Relaxed crystal structures

Sr2LaTi3O9 (P-3c1), relaxed in r2SCAN:
{"group": "P-3c1", "cell": {"a": 5.549, "c": 13.511}, "sites": [["La", "2a", 0, 0, 0.25], ["Sr", "4d", "1/3", "2/3", 0.9175], ["Ti", "2b", 0, 0, 0], ["Ti", "4d", "1/3", "2/3", 0.6652], ["O", "6f", 0.5456, 0, 0.25], ["O", "12g", 0.8696, 0.6703, 0.9144]]}

Sr3Ti2TaO9 (P-3c1), relaxed in r2SCAN:
{"group": "P-3c1", "cell": {"a": 5.592, "c": 13.681}, "sites": [["Sr", "2a", 0, 0, 0.25], ["Sr", "4d", "1/3", "2/3", 0.9138], ["Ta", "2b", 0, 0, 0], ["Ti", "4d", "1/3", "2/3", 0.6709], ["O", "6f", 0.5249, 0, 0.25], ["O", "12g", 0.8595, 0.6666, 0.9164]]}

SrYTi2O6 (Pmn21), relaxed in r2SCAN:
{"group": "Pmn2_1", "cell": {"a": 7.731, "b": 5.562, "c": 5.432}, "sites": [["Y", "2a", 0, 0.8087, 0.99], ["Sr", "2a", 0, 0.282, 0.5103], ["Ti", "4b", 0.7502, 0.746, 0.5047], ["O", "2a", 0, 0.2223, 0.0635], ["O", "2a", 0, 0.7343, 0.4028], ["O", "4b", 0.7861, 0.0257, 0.7279], ["O", "4b", 0.7004, 0.4493, 0.3088]]}

SrYTi2O6 (Pc), relaxed in r2SCAN+U:
{"group": "Pc", "cell": {"a": 5.446, "b": 5.567, "c": 9.472, "beta": 124.58}, "sites": [["Sr", "2a", 0, 0.2185, 0], ["Y", "2a", 0.4788, 0.309, 0.4989], ["Ti", "2a", 0.2436, 0.2456, 0.7495], ["Ti", "2a", 0.7422, 0.2442, 0.2482], ["O", "2a", 0.0069, 0.4758, 0.7867], ["O", "2a", 0.1144, 0.046, 0.3022], ["O", "2a", 0.4228, 0.4813, 0.2067], ["O", "2a", 0.4986, 0.0509, 0.697], ["O", "2a", 0.55, 0.2832, 0.9916], ["O", "2a", 0.8943, 0.2312, 0.5058]]}

SrNd3Ti4O12 (Pm), relaxed in r2SCAN:
{"group": "Pm", "cell": {"a": 5.595, "b": 7.82, "c": 5.515, "beta": 89.87}, "sites": [["Sr", "1a", 0.034, 0, 0.9919], ["Nd", "1a", 0.545, 0, 0.5111], ["Nd", "1b", 0.9483, 0.5, 0.0086], ["Nd", "1b", 0.4503, 0.5, 0.4911], ["Ti", "2c", -0.002, 0.2482, 0.5009], ["Ti", "2c", 0.4966, 0.2486, -0.0024], ["O", "1a", 0.4917, 0, 0.08], ["O", "1a", 0.9807, 0, 0.439], ["O", "1b", 0.5134, 0.5, 0.9197], ["O", "1b", 0.0207, 0.5, 0.5846], ["O", "2c", 0.2957, 0.2134, 0.7023], ["O", "2c", 0.7824, 0.2175, 0.781], ["O", "2c", 0.7096, 0.2947, 0.2863], ["O", "2c", 0.208, 0.2974, 0.2127]]}

Sr4Ti3TaO12 (Im-3m), relaxed in r2SCAN:
{"group": "Im-3m", "cell": {"a": 7.886}, "sites": [["Sr", "8c", 0.25, 0.25, 0.25], ["Ta", "2a", 0, 0, 0], ["Ti", "6b", 0, 0.5, 0.5], ["O", "12e", 0.2498, 0, 0], ["O", "12d", 0.25, 0, 0.5]]}

SrGd3Ti4O12 (Pm), relaxed in r2SCAN:
{"group": "Pm", "cell": {"a": 5.614, "b": 7.724, "c": 5.43, "beta": 89.82}, "sites": [["Sr", "1a", 0.0441, 0, 0.9899], ["Gd", "1a", 0.558, 0, 0.5181], ["Gd", "1b", 0.9326, 0.5, 0.012], ["Gd", "1b", 0.4355, 0.5, 0.4843], ["Ti", "2c", -0.003, 0.2499, 0.501], ["Ti", "2c", 0.4958, 0.2501, -0.003], ["O", "1a", 0.4883, 0, 0.0971], ["O", "1a", 0.9721, 0, 0.4343], ["O", "1b", 0.5201, 0.5, 0.9024], ["O", "1b", 0.0305, 0.5, 0.602], ["O", "2c", 0.3037, 0.2073, 0.6894], ["O", "2c", 0.7868, 0.2139, 0.7863], ["O", "2c", 0.7041, 0.3036, 0.2933], ["O", "2c", 0.1979, 0.3054, 0.2036]]}

Ba3LaTi4O12 (Im-3m), relaxed in r2SCAN:
{"group": "Im-3m", "cell": {"a": 7.955}, "sites": [["La", "2a", 0, 0, 0], ["Ba", "6b", 0, 0.5, 0.5], ["Ti", "8c", 0.25, 0.25, 0.25], ["O", "24h", 0, 0.245, 0.245]]}

Ba3LaTi4O12 (Im-3m), relaxed in r2SCAN+U:
{"group": "Im-3m", "cell": {"a": 7.963}, "sites": [["La", "2a", 0, 0, 0], ["Ba", "6b", 0, 0.5, 0.5], ["Ti", "8c", 0.25, 0.25, 0.25], ["O", "24h", 0, 0.245, 0.245]]}

Ba3LaTi4O12 (R32), relaxed in r2SCAN:
{"group": "R32", "cell": {"a": 5.63, "c": 27.521}, "sites": [["La", "3a", 0, 0, 0], ["Ba", "3b", 0, 0, 0.5], ["Ba", "6c", 0, 0, 0.2496], ["Ti", "6c", 0, 0, 0.3751], ["Ti", "6c", 0, 0, 0.1252], ["O", "9d", 0.5145, 0, 0], ["O", "9e", 0.5019, 0, 0.5], ["O", "18f", 0.1585, 0.3263, 0.0806]]}

Ba3LaTi4O12 (P63/mmc), relaxed in r2SCAN:
{"group": "P6_3/mmc", "cell": {"a": 5.685, "c": 18.482}, "sites": [["La", "2a", 0, 0, 0], ["Ba", "4f", "1/3", "2/3", 0.134], ["Ba", "2d", "2/3", "1/3", 0.25], ["Ti", "4e", 0, 0, 0.1783], ["Ti", "4f", "2/3", "1/3", 0.0584], ["O", "6g", 0.5, 0, 0], ["O", "12k", 0.8367, 0.6734, 0.1185], ["O", "6h", 0.1514, 0.3028, 0.25]]}
